Relaxed point defects in Ca2BeSi3Al2 (P3m1)

Each is one defect in a periodic cell, named by the atoms that it adds and removes. Nearby atoms may have rearranged, and its site needn't be the most stable one. Unless it was free, the lattice is the bulk crystal's, which may come from another functional.

One Ca vacancy (Al14Be7Ca13Si21), relaxed in r2SCAN:
55
Lattice="-2.0335 -10.5665 0 10.1676 3.5222 0 -4.067 -7.0443 11.3717" pbc="T T T"
Si -0.005 -9.396 0.001
Be 2.033 -8.208 0.048
Si 6.101 -5.868 0.001
Be 0.019 -4.687 0.032
Be 4.046 -4.682 0.032
Be 8.132 -4.697 0.012
Si 8.134 -2.35 0.002
Be 2.03 -1.197 0.029
Be 6.089 -1.18 0.045
Si 6.1 1.172 0.006
Be 8.144 2.343 0.045
Si 2.033 -5.886 0.053
Si -0.016 -2.34 0.053
Si 4.081 -2.339 0.054
Ca 2.027 -3.516 2.028
Ca -2.043 -10.569 2.081
Ca 0.002 -7.06 2.069
Ca 4.07 -7.047 2.07
Ca 6.106 -3.515 2.076
Ca 4.069 -0.007 2.077
Ca 8.131 0.009 2.077
Si -0.005 -11.74 3.992
Si -2.035 -8.222 3.997
Si 2.039 -8.22 3.978
Si 6.1 -8.215 4.007
Si 0.001 -4.702 3.963
Si 4.061 -4.691 3.963
Si 6.104 -1.172 4.009
Al -2.033 -12.926 4.797
Al 0.006 -9.39 4.804
Al 4.068 -9.385 4.795
Al -2.025 -5.875 4.786
Al 2.034 -5.871 4.769
Al 6.089 -5.863 4.803
Al 4.06 -2.35 4.781
Al -0.011 -11.735 6.6
Al -2.038 -8.229 6.604
Al 2.006 -8.231 6.573
Al 6.106 -8.213 6.609
Al 0.003 -4.672 6.563
Al 4.082 -4.712 6.563
Al 6.101 -1.174 6.593
Si 2.031 -5.871 7.346
Si -2.033 -12.896 7.374
Si -0.025 -9.404 7.38
Si 4.053 -9.389 7.369
Si -2.022 -5.863 7.361
Si 6.113 -5.879 7.379
Si 4.066 -2.361 7.357
Ca -4.044 -14.052 9.305
Ca -0.023 -14.064 9.308
Ca 1.987 -10.566 9.304
Ca -0.011 -7.076 9.309
Ca 4.097 -7.038 9.31
Ca 6.119 -3.559 9.303

One Be vacancy (Al14Be6Ca14Si21), relaxed in r2SCAN:
55
Lattice="-2.0335 -10.5665 0 10.1676 3.5222 0 -4.067 -7.0443 11.3717" pbc="T T T"
Si 0.168 -9.486 0.005
Be 2.053 -8.233 0.03
Si 5.935 -5.97 0.007
Si 2.011 -5.866 0.021
Be 4.032 -4.741 0.031
Be -0.022 -4.643 0.029
Si 4.074 -2.371 0.019
Si 0.014 -2.33 0.02
Si 8.132 -2.154 0.002
Be 2.09 -1.182 0.03
Be 6.104 -1.149 0.033
Si 6.1 1.176 0.019
Be 8.111 2.34 0.03
Ca -2.03 -10.5 1.999
Ca -0.06 -7.076 1.994
Ca 6.16 -3.561 1.993
Ca 4.035 -7.052 2.115
Ca 2.032 -3.522 2.093
Ca 4.088 -0.025 2.112
Ca 8.143 0.035 2.112
Si -0.014 -11.742 3.992
Si -2.029 -8.218 3.98
Si 2.022 -8.219 3.989
Si 6.107 -8.205 3.996
Si -0.001 -4.708 3.986
Si 4.078 -4.683 3.986
Si 6.105 -1.188 3.97
Al -2.041 -12.923 4.779
Al -0.001 -9.399 4.778
Al 4.068 -9.399 4.767
Al -2.036 -5.871 4.773
Al 2.041 -5.868 4.763
Al 6.103 -5.861 4.778
Al 4.067 -2.337 4.775
Al -0.01 -11.754 6.587
Al -2.021 -8.216 6.582
Al 2.036 -8.226 6.577
Al 6.094 -8.208 6.587
Al -0.006 -4.699 6.578
Al 4.074 -4.684 6.578
Al 6.1 -1.176 6.563
Si 2.038 -5.87 7.341
Si -2.055 -12.922 7.368
Si 0.008 -9.407 7.362
Si 4.067 -9.4 7.358
Si -2.039 -5.87 7.36
Si 6.11 -5.85 7.363
Si 4.07 -2.34 7.366
Ca -0.03 -14.101 9.27
Ca -2.034 -10.568 9.296
Ca 0.027 -7.065 9.27
Ca 4.074 -7.01 9.269
Ca -4.109 -14.11 9.376
Ca 2.07 -10.591 9.377
Ca 6.103 -3.475 9.377

One Al vacancy (Al13Be7Ca14Si21), relaxed in r2SCAN:
55
Lattice="-2.0335 -10.5665 0 10.1676 3.5222 0 -4.067 -7.0443 11.3717" pbc="T T T"
Si 0.017 -9.399 0.014
Be 2.04 -8.224 0.031
Si 2.034 -5.874 0.014
Si 6.084 -5.875 0.002
Be -0.003 -4.695 0.025
Be 4.064 -4.703 0.032
Si -0.001 -2.352 0.027
Si 4.07 -2.349 0.026
Be 2.042 -1.175 0.047
Be 6.11 -1.166 0.028
Si 6.107 1.174 0.013
Be 8.128 2.347 0.031
Be 8.133 -4.692 0.095
Ca -2.038 -10.585 2.072
Ca 0.018 -7.036 2.069
Ca 4.068 -7.045 2.113
Ca 2.034 -3.53 2.112
Ca 6.087 -3.512 2.068
Ca 4.074 0.001 2.112
Ca 8.138 -0.002 2.111
Si -2.032 -8.219 3.829
Si 0.001 -11.728 4.009
Si 2.02 -8.228 4.015
Si 6.102 -8.201 4.017
Si -0.011 -4.707 4.015
Si 4.083 -4.703 4.013
Si 6.12 -1.184 4.012
Al -2.033 -12.916 4.787
Al -0.077 -9.352 4.802
Al 4.069 -9.394 4.79
Al -2.031 -5.963 4.805
Al 2.036 -5.873 4.788
Al 6.179 -5.824 4.807
Al 4.072 -2.347 4.783
Al -0.01 -11.675 6.599
Al 1.969 -8.25 6.602
Al 6.104 -8.14 6.603
Al -0.054 -4.735 6.601
Al 4.128 -4.718 6.599
Al 6.163 -1.213 6.602
Si 4.067 -9.393 7.348
Si -0.18 -9.295 7.308
Si -2.029 -6.077 7.31
Si 6.278 -5.756 7.311
Si 4.068 -2.333 7.35
Si -2.046 -12.919 7.352
Si 2.044 -5.874 7.351
Ca -4.069 -14.132 9.27
Ca -0.002 -14.089 9.28
Ca -2.037 -10.561 9.308
Ca 2.001 -10.545 9.27
Ca 0.003 -7.053 9.303
Ca 4.106 -7.02 9.254
Ca 6.107 -3.517 9.318
Si 4.069 -9.375 11.361

One Si vacancy (Al14Be7Ca14Si20), relaxed in r2SCAN:
55
Lattice="-2.0335 -10.5665 0 10.1676 3.5222 0 -4.067 -7.0443 11.3717" pbc="T T T"
Si 0 -9.388 0.016
Be 2.033 -8.209 0.03
Si 2.03 -5.873 0.022
Si 6.106 -5.877 0.016
Be -0.008 -4.7 0.029
Be 8.144 -4.702 0.03
Si 8.14 -2.351 0.02
Si -0.007 -2.349 0.014
Si 6.103 1.182 0.014
Be 8.133 2.348 0.021
Ca -2.033 -10.57 2.062
Ca 0.003 -7.042 2.072
Ca 4.066 -7.036 2.06
Ca 2.037 -3.517 2.052
Ca 6.099 -3.53 2.05
Ca 4.071 -0.003 2.053
Ca 8.13 -0.001 2.068
Si 0 -11.698 4.02
Si -1.997 -8.239 4.025
Si 1.997 -8.244 4.025
Si 6.075 -8.214 3.989
Si 0.017 -4.675 3.986
Si 4.066 -4.692 4.001
Si 6.105 -1.2 3.98
Al -2.053 -12.896 4.773
Al 4.062 -9.421 4.772
Al -2.008 -5.861 4.769
Al 2.029 -5.869 4.778
Al 6.099 -5.874 4.779
Al 4.069 -2.345 4.782
Al -0.001 -9.392 4.967
Al -0.006 -11.752 6.542
Al -2.046 -8.204 6.541
Al 2.053 -8.218 6.541
Al 6.062 -8.215 6.567
Al 0.024 -4.663 6.566
Al 4.066 -4.694 6.578
Al 6.115 -1.212 6.567
Si -2.05 -12.865 7.355
Si 4.035 -9.436 7.354
Si -1.983 -5.877 7.352
Si 2.019 -5.889 7.357
Si 6.122 -5.875 7.358
Si 4.058 -2.324 7.36
Ca -4.066 -14.088 9.316
Ca -0.01 -14.078 9.314
Ca 4.062 -7.058 9.316
Ca 6.115 -3.521 9.313
Ca -2.092 -10.593 9.365
Ca 2.087 -10.603 9.366
Ca 0.007 -6.98 9.363
Si 0.001 -9.392 11.277
Be 0 -11.747 11.356
Be -2.039 -8.213 11.355
Be 2.04 -8.216 11.355
